Relaxed surfaces of Li3AlN2 (Ia-3)

Miller indices refer to the conventional cell with roughly a = 9.4 Å. A slab's termination, or an adsorbate's site, needn't be the most stable one. Unless it was free, the lattice is the bulk crystal's, which may come from another functional.

A (111) slab (32 Al, 96 Li and 64 N atoms), relaxed in r2SCAN+rVV10:
192
Lattice="13.3076 0 0 6.6538 11.5247 0 0 0 23.9922" pbc="T T F"
Li 14.992 2.937 6.839
Li 8.355 8.598 6.839
Li 16.576 11.515 6.839
Li 8.233 2.691 7.178
Li 4.868 3.049 7.178
Li 6.86 5.785 7.178
Li 10.156 5.753 7.183
Li 13.123 5.82 7.162
Li 16.555 5.918 7.183
Li 15.014 8.455 7.162
Li 11.786 8.774 7.162
Li 13.212 11.378 7.183
Al 0 0 7.431
Al 11.798 2.933 7.608
Al 18.176 8.751 7.608
Al 9.949 11.366 7.608
N 1.668 0.706 7.724
N 11.862 1.092 7.724
N 6.431 9.727 7.724
N 8.295 0.711 7.774
N 3.122 3.985 7.774
N 8.544 6.828 7.774
N 6.654 3.842 7.879
N 13.32 3.861 7.916
N 9.992 9.584 7.916
N 16.611 9.605 7.916
N 4.764 0.805 8.083
N 10.228 3.723 8.083
N 14.755 6.616 8.12
N 4.969 6.996 8.083
N 11.66 6.963 8.12
N 13.508 9.47 8.12
Li 6.528 1.823 8.291
Li 8.465 4.742 8.291
Li 4.969 4.96 8.291
Li 9.895 1.682 8.469
Li 3.163 2.114 8.469
Al 14.905 4.752 8.546
Li 6.904 7.729 8.469
Al 9.97 7.766 8.546
Al 15.048 10.532 8.546
Li 13.828 2.058 8.718
Li 8.176 10.045 8.718
Li 17.919 10.946 8.718
Li 11.692 5.064 8.796
Li 16.383 7.594 8.796
Al 13.308 7.683 8.774
Li 11.847 10.392 8.796
Li 8.163 1.158 9.727
Al 6.654 3.842 9.742
Li 3.575 3.876 9.727
Li 8.223 6.491 9.727
Li 1.799 0.671 9.883
Li 11.827 1.222 9.883
Li 6.335 9.631 9.883
Al 4.883 1.037 10.011
Al 9.968 3.71 10.011
Al 5.111 6.778 10.011
Li 13.119 3.711 10.069
Li 16.842 9.506 10.069
Li 9.962 9.833 10.069
Li 15.04 6.567 10.22
Li 11.475 6.741 10.22
Li 13.408 9.742 10.22
N 6.426 2.048 10.471
N 8.321 4.541 10.471
N 14.954 4.561 10.476
N 5.215 4.936 10.471
N 9.781 7.819 10.476
N 15.188 10.67 10.476
N 3.33 1.909 10.619
N 9.99 1.929 10.619
N 6.642 7.687 10.619
N 13.308 7.683 10.677
N 13.544 1.8 10.777
N 11.422 4.691 10.824
N 16.842 7.546 10.824
N 8.094 10.42 10.777
N 11.659 10.812 10.824
N 18.285 10.83 10.777
Li 13.21 5.637 11.128
Li 15.128 8.621 11.128
Li 11.585 8.791 11.128
Al 9.966 0.163 11.248
Al 1.812 2.813 11.248
Al 8.184 8.549 11.248
Li 6.84 0.217 11.266
Li 3.422 5.493 11.266
Li 9.7 5.815 11.266
Al 0 0 11.431
Li 8.126 2.691 11.38
Li 4.921 3.142 11.38
Li 6.915 5.692 11.38
Li 3.162 0.006 11.529
Li 11.721 2.736 11.529
Li 5.078 8.783 11.529
Li 14.894 4.947 12.464
Li 10.145 7.677 12.464
Li 14.884 10.425 12.464
Li 6.393 1.991 12.612
Li 8.387 4.541 12.612
Li 5.182 4.993 12.612
Al 13.308 7.683 12.561
Li 3.608 1.868 12.726
Li 9.886 2.191 12.726
Al 11.496 4.87 12.744
Li 6.468 7.466 12.726
Al 16.649 7.52 12.744
Al 11.778 10.659 12.744
Li 13.406 2.046 12.864
Li 8.377 10.417 12.864
Li 18.141 10.587 12.864
N 9.773 0.137 13.168
N 1.886 2.992 13.168
N 13.071 5.883 13.215
N 8.303 8.396 13.168
N 14.985 8.378 13.215
N 11.867 8.788 13.215
N 0 0 13.315
N 9.978 5.774 13.373
N 16.625 5.754 13.373
N 13.32 11.521 13.373
N 8.093 2.748 13.521
N 4.987 3.142 13.521
N 11.662 3.122 13.516
N 6.882 5.635 13.521
N 18.081 8.538 13.516
N 10.18 11.389 13.516
Li 1.833 0.942 13.772
Li 11.575 1.116 13.772
Li 6.553 9.466 13.772
Li 13.496 3.972 13.923
Li 9.999 9.375 13.923
Li 16.427 9.702 13.923
Al 8.197 0.905 13.981
Al 3.34 3.973 13.981
Al 8.425 6.646 13.981
Li 14.788 6.461 14.109
Li 11.509 7.012 14.109
Li 13.626 9.577 14.109
Li 5.084 1.192 14.265
Al 6.654 3.842 14.25
Li 9.733 3.807 14.265
Li 5.144 6.525 14.265
Al 0 0 15.218
Li 10.232 0.089 15.196
Li 1.615 2.619 15.196
Li 8.115 8.816 15.196
Li 12.787 5.625 15.274
Li 15.35 8.261 15.274
Li 11.786 9.163 15.274
Al 11.71 2.931 15.446
Al 18.221 8.676 15.446
Al 9.991 11.442 15.446
Li 10.145 5.569 15.523
Li 16.72 6.001 15.523
Li 13.058 11.479 15.523
Li 8.339 2.723 15.701
Li 4.843 2.941 15.701
Li 6.78 5.86 15.701
N 1.648 0.72 15.872
N 8.339 0.687 15.909
N 11.86 1.067 15.872
N 3.079 3.96 15.909
N 8.543 6.878 15.909
N 6.453 9.738 15.872
N 6.654 3.842 16.114
N 13.295 3.822 16.076
N 9.97 9.624 16.076
N 16.658 9.603 16.076
N 4.764 0.855 16.218
N 10.185 3.698 16.218
N 5.013 6.972 16.218
N 14.753 6.592 16.268
N 11.64 6.977 16.268
N 13.53 9.481 16.268
Al 14.817 4.75 16.384
Al 10.013 7.842 16.384
Al 15.093 10.457 16.384
Al 13.308 7.683 16.562
Li 10.06 1.765 16.809
Li 3.152 1.93 16.809
Li 6.447 1.898 16.814
Li 13.492 1.863 16.83
Li 8.44 4.634 16.814
Li 5.074 4.992 16.814
Li 6.749 7.83 16.809
Li 8.176 10.433 16.83
Li 18.255 10.753 16.83
Li 11.624 4.746 17.153
Li 16.693 7.693 17.153
Li 11.606 10.61 17.153

A (312) slab (40 Al, 120 Li and 80 N atoms), relaxed in r2SCAN+rVV10 with the first 92 atoms held:
240
Lattice="8.1492 0 0 2.7164 20.3277 0 0 0 27.1337" pbc="T T F"
Li 5.889 5.335 11.221
Li 3.172 0.53 11.318
Li 7.258 15.787 11.308
Li 1.962 5.191 11.44
Al 4.805 10.664 11.397
N 7.972 5.256 11.513
N 5.256 15.42 11.513
Al 3.344 15.636 11.492
N 2.893 10.574 11.595
Li 8.904 7.054 11.804
Li 4.977 7.316 11.818
Li 7.534 12.124 11.814
Li 2.102 2.429 11.872
N 2.893 7.023 11.896
N 8.149 2.178 11.978
N 5.433 12.342 11.978
Li 6.048 1.927 12.084
Li 3.331 12.56 12.142
Li 5.889 17.368 12.138
N 7.972 17.66 12.06
Li 10.111 17.63 12.152
N 5.61 9.264 12.443
N 7.972 14.11 12.361
N 2.893 19.428 12.443
Al 7.522 9.047 12.464
Li 8.904 19.493 12.515
Li 4.977 3.826 12.638
Li 3.608 8.897 12.648
Al 6.06 14.019 12.559
Li 4.977 19.349 12.735
Li 9.974 14.103 12.782
Li 0.754 3.945 12.872
N 2.893 4.04 12.852
Li 8.764 16.005 12.965
Li 4.541 0.601 13.102
Al 0.628 0.836 13.14
Al 3.55 5.808 13.235
N 5.433 5.808 13.235
Al 7.316 5.808 13.235
N 8.326 10.653 13.153
N 2.716 15.972 13.235
N 2.539 0.962 13.317
Al 2.089 10.78 13.331
Li 6.324 11.015 13.369
Li 4.818 15.938 13.506
N 7.972 7.576 13.618
Li 1.962 7.671 13.598
Li 8.605 12.595 13.735
Li 3.608 17.84 13.689
Li 7.258 2.719 13.823
Li 5.889 7.789 13.833
Al 7.522 17.924 13.912
N 5.256 2.352 14.028
Al 3.344 2.568 14.007
N 2.539 12.516 14.028
Li 4.679 12.451 13.955
N 5.61 17.834 14.11
Li 3.471 14.314 14.318
Li 7.693 14.576 14.333
Li 10.251 19.384 14.328
Li 4.818 9.689 14.386
N 5.61 14.283 14.411
N 2.716 9.438 14.493
N 8.149 19.602 14.493
N 7.972 4.592 14.575
Li 8.764 9.187 14.599
Li 5.889 4.3 14.653
Li 1.962 4.562 14.667
Li 6.048 19.819 14.657
N 7.972 1.042 14.876
N 2.893 6.36 14.958
Li 8.904 6.425 15.03
Al 10.238 16.307 14.979
N 8.326 16.524 14.958
Al 6.06 0.952 15.074
Li 7.693 11.086 15.153
Li 6.324 16.157 15.163
Li 1.825 1.036 15.296
Li 4.977 6.281 15.25
Li 3.471 11.205 15.387
N 5.61 11.3 15.367
Li 0.615 2.937 15.48
Li 7.258 7.861 15.617
Al 3.344 8.096 15.655
N 2.893 17.913 15.668
N 2.716 2.904 15.75
N 5.256 8.222 15.832
Al 1.883 13.068 15.75
Al 6.266 13.068 15.75
N 8.149 13.068 15.75
Al 4.805 18.04 15.846
Li 9.041 18.275 15.884
Li 1.943 2.776 5.59
Li 10 15.807 6.192
Li 5.017 2.968 6.91
Li 7.761 8.255 6.891
N 2.803 3.206 7.056
Li 3.801 4.831 7.161
Li 2.679 13.329 7.331
N 3.075 15.187 7.327
Li 7.795 4.507 7.484
N 5.743 4.744 7.507
Li 2.328 9.494 7.464
Li 7.99 19.873 7.559
N 8.488 9.747 7.798
Al 4.78 14.885 7.751
Li 3.535 1.655 7.868
Li 1.858 6.396 8.087
N 2.772 11.531 8.139
N 5.486 1.361 8.202
Li 3.679 16.922 8.189
Li 7.638 1.297 8.271
Al 6.252 6.237 8.335
N 8.011 6.796 8.287
N 5.66 16.411 8.281
Al 9.145 11.298 8.403
Li 7.481 13.611 8.436
Al 4.528 11.748 8.492
N 5.418 13.347 8.55
Al 7.453 16.615 8.548
Li 6.388 3.201 8.669
Li 5.881 18.378 8.702
Al 2.085 3.402 8.776
Li 4.546 8.511 8.775
N 7.984 18.335 8.947
Li 10.055 18.414 8.942
N 2.591 8.15 9.007
Al 8.849 8.352 9.03
N 8.348 3.315 9.087
Li 7.102 10.196 9.131
Li 2.181 15.29 9.139
Li 4.681 4.612 9.243
Li 2.075 0.158 9.343
N 2.865 20.097 9.432
Li 8.967 20.232 9.401
N 2.697 5.089 9.455
N 5.205 10.405 9.529
N 8.154 15.254 9.506
Li 8.754 5.246 9.6
Li 3.16 10.02 9.648
Li 6.129 14.914 9.728
N 5.297 6.886 9.811
N 8.381 12.215 9.798
Al 4.803 1.756 9.929
N 2.887 1.977 9.887
Al 3.362 6.724 10.036
Li 6.335 12.228 10.006
Li 0.837 1.706 10.111
Li 4.94 16.882 10.148
Li 2.362 12.228 10.174
N 2.907 17.103 10.297
Li 7.306 6.893 10.377
Li 9.038 16.955 10.37
Li 6.063 8.759 10.467
Li 4.455 13.685 10.532
Al 8.823 13.928 10.64
N 5.597 3.367 10.653
N 8.154 8.707 10.715
Al 3.537 18.884 10.699
N 5.441 18.869 10.666
Al 7.322 18.889 10.726
Al 7.514 3.519 10.812
Li 3.571 3.711 10.869
N 2.535 14.033 10.872
N 5.251 0.3 11.131
Li 7.429 0.435 11.122
Li 2.115 8.664 11.053
Li 9.001 10.564 11.133
N 2.544 14.837 16.117
Li 4.705 14.942 16.136
Li 4.954 2.948 16.172
Li 3.589 4.811 16.165
Li 3.1 19.86 16.183
Li 8.57 15.005 16.328
Al 7.493 4.87 16.434
N 7.973 9.573 16.394
Li 1.807 9.972 16.351
Li 7.322 19.732 16.433
N 5.599 4.789 16.58
Al 6.077 9.806 16.572
N 5.259 19.79 16.59
Li 7.472 16.902 16.832
N 5.578 1.149 16.935
Li 3.581 1.391 16.861
Li 7.617 1.706 16.886
Li 2.061 6.382 16.876
N 8.134 6.537 16.996
N 5.466 16.777 17.047
N 2.552 11.845 17.094
Li 6.062 6.776 17.19
Li 3.345 16.437 17.151
Li 8.382 11.3 17.284
Li 4.752 11.801 17.256
N 2.505 8.324 17.434
Al 2.077 3.318 17.461
N 8.339 3.476 17.46
Li 3.58 13.663 17.532
N 5.614 13.663 17.46
Al 8.673 8.268 17.591
Li 7.599 13.473 17.811
Li 4.548 8.288 17.875
Li 6.308 18.45 17.923
N 8.326 18.559 17.896
Al 1.769 0.356 18.026
Li 3.404 10.158 17.967
Li 2.618 18.441 17.983
Al 9.094 20.221 17.976
N 2.831 4.916 18.08
Li 9.895 14.963 18.056
N 8.146 0.105 18.161
Li 6.526 3.356 18.239
N 5.317 10.159 18.232
Al 4.756 4.998 18.298
Al 6.053 15.374 18.259
N 7.966 15.511 18.29
Li 0.876 5.223 18.363
N 2.528 1.864 18.619
Al 1.858 12.366 18.74
Li 3.247 6.703 18.793
Al 8.878 17.014 18.762
Li 6.446 11.576 18.86
Li 4.543 1.974 18.964
N 5.234 6.701 19.023
N 2.506 16.814 19.035
Li 0.479 2.165 19.064
N 8.282 12.109 19.116
Li 7.233 6.85 19.17
Li 4.534 17.245 19.194
N 8.236 8.488 19.386
Li 6.151 8.747 19.411
N 2.67 13.797 19.425
N 5.179 3.686 19.54
Li 1.953 8.586 19.471
Li 4.836 13.555 19.527
Li 3.222 3.599 19.688
Al 3.343 15.389 19.825
N 5.112 15.532 19.821
Li 8.223 10.324 19.852
Li 8.524 13.985 19.921
Li 5.438 5.332 20.521

A (312) slab (40 Al, 120 Li and 80 N atoms), relaxed in r2SCAN+rVV10 with the first 92 atoms held:
240
Lattice="8.1492 0 0 2.7164 20.3277 0 0 0 27.1337" pbc="T T F"
Li 5.889 5.335 11.221
Li 3.172 0.53 11.318
Li 7.258 15.787 11.308
Li 1.962 5.191 11.44
Al 4.805 10.664 11.397
N 7.972 5.256 11.513
N 5.256 15.42 11.513
Al 3.344 15.636 11.492
N 2.893 10.574 11.595
Li 8.904 7.054 11.804
Li 4.977 7.316 11.818
Li 7.534 12.124 11.814
Li 2.102 2.429 11.872
N 2.893 7.023 11.896
N 8.149 2.178 11.978
N 5.433 12.342 11.978
Li 6.048 1.927 12.084
Li 3.331 12.56 12.142
Li 5.889 17.368 12.138
N 7.972 17.66 12.06
Li 10.111 17.63 12.152
N 5.61 9.264 12.443
N 7.972 14.11 12.361
N 2.893 19.428 12.443
Al 7.522 9.047 12.464
Li 8.904 19.493 12.515
Li 4.977 3.826 12.638
Li 3.608 8.897 12.648
Al 6.06 14.019 12.559
Li 4.977 19.349 12.735
Li 9.974 14.103 12.782
Li 0.754 3.945 12.872
N 2.893 4.04 12.852
Li 8.764 16.005 12.965
Li 4.541 0.601 13.102
Al 0.628 0.836 13.14
Al 3.55 5.808 13.235
N 5.433 5.808 13.235
Al 7.316 5.808 13.235
N 8.326 10.653 13.153
N 2.716 15.972 13.235
N 2.539 0.962 13.317
Al 2.089 10.78 13.331
Li 6.324 11.015 13.369
Li 4.818 15.938 13.506
N 7.972 7.576 13.618
Li 1.962 7.671 13.598
Li 8.605 12.595 13.735
Li 3.608 17.84 13.689
Li 7.258 2.719 13.823
Li 5.889 7.789 13.833
Al 7.522 17.924 13.912
N 5.256 2.352 14.028
Al 3.344 2.568 14.007
N 2.539 12.516 14.028
Li 4.679 12.451 13.955
N 5.61 17.834 14.11
Li 3.471 14.314 14.318
Li 7.693 14.576 14.333
Li 10.251 19.384 14.328
Li 4.818 9.689 14.386
N 5.61 14.283 14.411
N 2.716 9.438 14.493
N 8.149 19.602 14.493
N 7.972 4.592 14.575
Li 8.764 9.187 14.599
Li 5.889 4.3 14.653
Li 1.962 4.562 14.667
Li 6.048 19.819 14.657
N 7.972 1.042 14.876
N 2.893 6.36 14.958
Li 8.904 6.425 15.03
Al 10.238 16.307 14.979
N 8.326 16.524 14.958
Al 6.06 0.952 15.074
Li 7.693 11.086 15.153
Li 6.324 16.157 15.163
Li 1.825 1.036 15.296
Li 4.977 6.281 15.25
Li 3.471 11.205 15.387
N 5.61 11.3 15.367
Li 0.615 2.937 15.48
Li 7.258 7.861 15.617
Al 3.344 8.096 15.655
N 2.893 17.913 15.668
N 2.716 2.904 15.75
N 5.256 8.222 15.832
Al 1.883 13.068 15.75
Al 6.266 13.068 15.75
N 8.149 13.068 15.75
Al 4.805 18.04 15.846
Li 9.041 18.275 15.884
Li 1.943 2.772 5.59
Li 9.933 15.799 6.26
Li 5.018 2.965 6.911
Li 7.761 8.255 6.892
N 2.803 3.206 7.056
Li 3.803 4.829 7.158
Li 2.683 13.327 7.328
N 3.074 15.185 7.33
Li 7.795 4.505 7.483
N 5.743 4.743 7.506
Li 2.328 9.495 7.465
Li 7.991 19.87 7.559
N 8.488 9.748 7.798
Al 4.778 14.885 7.753
Li 3.534 1.654 7.868
Li 1.858 6.395 8.087
N 2.773 11.529 8.14
N 5.485 1.361 8.202
Li 3.681 16.922 8.181
Li 7.638 1.296 8.271
Al 6.252 6.236 8.335
N 8.011 6.796 8.288
N 5.66 16.411 8.282
Al 9.145 11.299 8.403
Li 7.481 13.613 8.433
Al 4.528 11.748 8.493
N 5.418 13.347 8.55
Al 7.458 16.614 8.536
Li 6.389 3.2 8.67
Li 5.884 18.375 8.706
Al 2.085 3.402 8.776
Li 4.546 8.511 8.776
N 7.983 18.335 8.949
Li 10.055 18.413 8.941
N 2.591 8.149 9.007
Al 8.849 8.352 9.03
N 8.348 3.315 9.087
Li 7.103 10.197 9.131
Li 2.185 15.29 9.143
Li 4.679 4.611 9.241
Li 2.076 0.156 9.343
N 2.865 20.097 9.432
Li 8.966 20.231 9.401
N 2.697 5.089 9.456
N 5.206 10.405 9.53
N 8.153 15.255 9.506
Li 8.754 5.245 9.6
Li 3.161 10.02 9.648
Li 6.132 14.918 9.727
N 5.297 6.886 9.811
N 8.381 12.215 9.798
Al 4.803 1.755 9.929
N 2.887 1.977 9.887
Al 3.362 6.723 10.036
Li 6.336 12.23 10.006
Li 0.836 1.705 10.11
Li 4.938 16.882 10.147
Li 2.362 12.229 10.173
N 2.906 17.103 10.298
Li 7.306 6.893 10.377
Li 9.035 16.956 10.368
Li 6.064 8.759 10.467
Li 4.456 13.686 10.532
Al 8.823 13.929 10.639
N 5.597 3.367 10.653
N 8.155 8.706 10.716
Al 3.537 18.884 10.699
N 5.441 18.87 10.667
Al 7.322 18.888 10.726
Al 7.514 3.519 10.812
Li 3.571 3.711 10.869
N 2.535 14.032 10.873
N 5.25 0.3 11.132
Li 7.429 0.435 11.122
Li 2.115 8.664 11.053
Li 9.001 10.565 11.132
N 2.544 14.837 16.118
Li 4.705 14.942 16.136
Li 4.952 2.948 16.168
Li 3.589 4.811 16.165
Li 3.1 19.859 16.183
Li 8.57 15.005 16.327
Al 7.494 4.869 16.433
N 7.973 9.573 16.395
Li 1.807 9.973 16.351
Li 7.322 19.732 16.433
N 5.599 4.788 16.58
Al 6.077 9.807 16.571
N 5.259 19.79 16.591
Li 7.472 16.901 16.832
N 5.578 1.15 16.936
Li 3.581 1.39 16.86
Li 7.619 1.704 16.884
Li 2.063 6.382 16.877
N 8.134 6.536 16.997
N 5.466 16.777 17.048
N 2.552 11.845 17.094
Li 3.345 16.437 17.15
Li 6.064 6.775 17.19
Li 8.383 11.3 17.284
Li 4.752 11.801 17.256
N 2.506 8.325 17.434
Al 2.076 3.317 17.461
N 8.338 3.475 17.46
Li 3.58 13.663 17.531
N 5.614 13.663 17.46
Al 8.675 8.267 17.59
Li 7.6 13.473 17.81
Li 4.545 8.285 17.877
Li 6.308 18.45 17.922
N 8.326 18.559 17.896
Al 1.769 0.355 18.027
Li 3.406 10.158 17.962
Li 2.619 18.441 17.982
Al 9.094 20.221 17.976
N 2.831 4.915 18.082
Li 9.895 14.963 18.056
N 8.146 0.105 18.161
Li 6.522 3.351 18.231
N 5.318 10.159 18.233
Al 4.756 4.998 18.296
Al 6.053 15.374 18.259
N 7.967 15.51 18.291
Li 0.875 5.222 18.363
N 2.527 1.864 18.62
Al 1.859 12.366 18.74
Li 3.246 6.7 18.801
Al 8.878 17.014 18.762
Li 6.446 11.577 18.86
Li 4.541 1.972 18.964
N 5.234 6.699 19.024
N 2.506 16.813 19.035
Li 0.477 2.164 19.062
N 8.283 12.109 19.117
Li 7.234 6.851 19.165
Li 4.535 17.244 19.191
N 8.24 8.487 19.387
Li 6.154 8.754 19.409
N 2.671 13.797 19.425
N 5.177 3.685 19.538
Li 1.956 8.589 19.468
Li 4.835 13.555 19.526
Li 3.22 3.599 19.687
Al 3.343 15.389 19.826
N 5.112 15.532 19.821
Li 8.225 10.325 19.852
Li 8.523 13.986 19.919
Li 5.444 5.33 20.522

A (211) slab (24 Al, 72 Li and 48 N atoms), relaxed in r2SCAN+rVV10 with the first 53 atoms held:
144
Lattice="8.1492 0 0 0 13.3076 0 0 0 25.4724" pbc="T T F"
Li 0.615 0.084 10.759
N 2.893 3.544 10.894
Li 0.456 9.897 10.872
N 2.716 0 11.019
Li 0.754 3.594 10.977
N 2.716 6.654 11.019
Li 4.818 6.921 10.962
Li 0.615 6.387 11.076
Li 4.679 9.714 11.06
N 2.539 9.764 11.144
Li 4.977 3.411 11.166
Li 4.818 13.224 11.278
Li 3.608 1.749 11.817
Li 7.258 4.893 11.824
Li 3.471 11.475 11.769
Li 7.693 11.73 11.833
Al 3.344 5.116 11.906
N 5.61 11.427 11.854
Li 7.693 8.148 11.978
Al 7.522 1.789 12.052
N 5.256 5.207 12.104
N 5.61 1.663 12.229
Li 3.471 8.22 12.231
N 5.61 8.317 12.229
Li 2.102 3.144 12.737
Al 2.089 0 12.794
N 0.177 0.217 12.814
N 0 3.327 12.94
Li 1.825 6.837 12.933
N 0 9.981 12.94
Al 1.883 9.981 12.94
Al 6.266 9.981 12.94
Li 6.324 13.125 12.946
Li 6.048 3.51 13.142
N 7.972 6.437 13.065
Al 6.06 6.654 13.085
N 2.539 4.99 13.65
N 2.539 11.644 13.65
Li 4.679 11.741 13.648
N 2.893 1.447 13.775
Al 0.628 4.864 13.827
Li 0.456 11.814 13.901
Al 4.805 1.537 13.973
Li 0.456 8.232 14.046
N 2.539 8.534 14.025
Li 0.891 1.761 14.055
Li 4.541 4.905 14.062
Li 4.679 8.487 14.11
Li 3.331 6.738 14.601
Li 3.172 3.243 14.713
N 5.61 10.197 14.735
Li 7.534 0.267 14.803
Li 3.471 10.247 14.819
Li 7.888 11.724 5.934
Li 7.994 8.493 6.187
Li 6.467 2.966 6.911
Li 0.306 5.032 6.939
Li 2.167 0.152 7.044
N 0.351 10.191 7.032
N 0.202 13.166 7.103
Li 2.034 3.206 7.178
N 0.172 6.886 7.236
Li 2.331 10.064 7.171
Li 2.211 6.593 7.299
N 0.072 3.213 7.442
Li 4.955 5.215 7.788
N 3.008 4.805 7.997
Li 4.626 11.573 8.007
Li 4.869 1.417 8.142
Li 0.96 8.482 8.078
Al 0.74 11.686 8.134
Li 0.772 1.538 8.176
N 2.627 11.805 8.334
N 2.917 1.635 8.392
N 2.91 8.33 8.428
Al 4.719 8.398 8.548
Li 7.29 9.835 8.541
Li 7.13 0.053 8.645
N 5.498 3.262 8.942
Al 7.537 6.685 8.903
Al 3.592 3.338 9.032
N 5.605 6.884 9.028
Al 7.4 3.366 9.115
Li 3.522 6.34 9.159
N 5.385 9.975 9.159
Al 3.346 13.292 9.248
Li 3.283 10.201 9.285
N 5.245 13.081 9.272
Li 1.692 4.986 9.439
N 7.987 11.617 9.838
N 7.882 5.032 9.889
Li 5.873 5.145 9.966
N 0.186 8.091 10.014
Al 6.092 11.535 9.988
Li 5.992 1.517 10.12
Li 1.941 1.859 10.181
N 7.994 1.921 10.237
Al 2.077 8.177 10.158
Li 6.43 8.457 10.244
Li 1.837 11.562 10.271
Li 7.28 3.053 14.813
Li 3.345 13.021 14.844
N 5.427 6.653 14.891
N 5.431 13.295 14.898
N 5.238 3.114 15.028
Li 7.517 6.518 15.131
Li 7.678 10.053 15.057
Li 1.765 11.392 15.534
Li 6.293 8.353 15.571
N 0.188 4.762 15.712
Li 2.296 5.128 15.654
Li 2.434 1.507 15.826
Al 6.063 11.774 15.813
Li 6.309 4.798 15.928
Al 2.057 8.415 15.896
N 7.995 11.868 15.972
N 0.218 1.638 16.061
N 0.138 8.295 16.126
Li 6.336 1.637 16.347
Al 0.898 3.29 16.492
Al 4.735 6.618 16.623
N 2.847 6.853 16.649
Li 4.822 9.696 16.581
Li 4.548 0.333 16.707
Al 0.732 13.297 16.681
N 2.662 3.326 16.781
Al 4.547 3.301 16.795
N 2.703 9.992 16.767
Li 0.913 6.365 16.909
N 2.524 13.104 16.931
Li 0.718 10.315 17.255
Al 3.393 11.554 17.368
N 5.188 11.684 17.536
N 5.113 4.98 17.581
N 5.538 8.089 17.622
Li 3.135 5.1 17.834
Al 7.382 8.238 17.757
N 5.1 1.858 17.876
Li 3.446 8.338 17.963
Li 3.147 1.664 18.092
Li 5.632 0.142 18.576
Li 5.852 10.19 18.605
Li 5.776 3.437 18.762
Li 5.837 6.342 18.757
